Relaxed crystal structures

RbZn4As3 (P4/mmm), relaxed in r2SCAN+rVV10:
{"group": "P4/mmm", "cell": {"a": 4.123, "c": 10.308}, "sites": [["Rb", "1a", 0, 0, 0], ["As", "1b", 0, 0, 0.5], ["As", "2h", 0.5, 0.5, 0.2073], ["Zn", "4i", 0, 0.5, 0.3412]]}

RbZnAs (P63/mmc), relaxed in r2SCAN+rVV10:
{"group": "P6_3/mmc", "cell": {"a": 4.216, "c": 10.821}, "sites": [["Rb", "2a", 0, 0, 0], ["Zn", "2d", "1/3", "2/3", 0.75], ["As", "2c", "1/3", "2/3", 0.25]]}

RbCdAs (P4/nmm), relaxed in r2SCAN+rVV10:
{"group": "P4/nmm", "origin": 2, "cell": {"a": 4.599, "c": 8.173}, "sites": [["Cd", "2a", 0.75, 0.25, 0], ["As", "2c", 0.25, 0.25, 0.196], ["Rb", "2c", 0.25, 0.25, 0.6479]]}

RbZn4As3 (R-3m), relaxed in r2SCAN+rVV10:
{"group": "R-3m", "cell": {"a": 4.149, "c": 35.65}, "sites": [["Rb", "3b", 0, 0, 0.5], ["As", "3a", 0, 0, 0], ["As", "6c", 0, 0, 0.2359], ["Zn", "6c", 0, 0, 0.0825], ["Zn", "6c", 0, 0, 0.3039]]}

RbK2As (Fm-3m), relaxed in r2SCAN+rVV10:
{"group": "Fm-3m", "cell": {"a": 8.067}, "sites": [["As", "4a", 0, 0, 0], ["Rb", "4b", 0.5, 0.5, 0.5], ["K", "8c", 0.25, 0.25, 0.25]]}

Rb2NaAs (P63/mmc), relaxed in r2SCAN:
{"group": "P6_3/mmc", "cell": {"a": 5.424, "c": 11.282}, "sites": [["Na", "2b", 0, 0, 0.25], ["Rb", "4f", "1/3", "2/3", 0.5874], ["As", "2c", "1/3", "2/3", 0.25]]}

Rb2NaAs (P63/mmc), relaxed in r2SCAN+rVV10:
{"group": "P6_3/mmc", "cell": {"a": 5.392, "c": 11.129}, "sites": [["Na", "2b", 0, 0, 0.25], ["Rb", "4f", "1/3", "2/3", 0.5863], ["As", "2c", "1/3", "2/3", 0.25]]}

RbZnAs (P-6m2), relaxed in r2SCAN:
{"group": "P-6m2", "cell": {"a": 4.226, "c": 5.499}, "sites": [["Rb", "1a", 0, 0, 0], ["Zn", "1d", "1/3", "2/3", 0.5], ["As", "1f", "2/3", "1/3", 0.5]]}

RbZnAs (P4/nmm), relaxed in r2SCAN+rVV10:
{"group": "P4/nmm", "origin": 2, "cell": {"a": 4.343, "c": 8.101}, "sites": [["Zn", "2a", 0.75, 0.25, 0], ["As", "2c", 0.25, 0.25, 0.1764], ["Rb", "2c", 0.25, 0.25, 0.6509]]}

RbSnAs (P63mc), relaxed in r2SCAN:
{"group": "P6_3mc", "cell": {"a": 4.182, "c": 13.363}, "sites": [["Rb", "2b", "1/3", "2/3", 0], ["Sn", "2a", 0, 0, 0.2212], ["As", "2b", "1/3", "2/3", 0.3183]]}

RbCd4As3 (P4/mmm), relaxed in r2SCAN+rVV10:
{"group": "P4/mmm", "cell": {"a": 4.474, "c": 10.572}, "sites": [["Rb", "1a", 0, 0, 0], ["As", "1b", 0, 0, 0.5], ["As", "2h", 0.5, 0.5, 0.189], ["Cd", "4i", 0, 0.5, 0.3323]]}
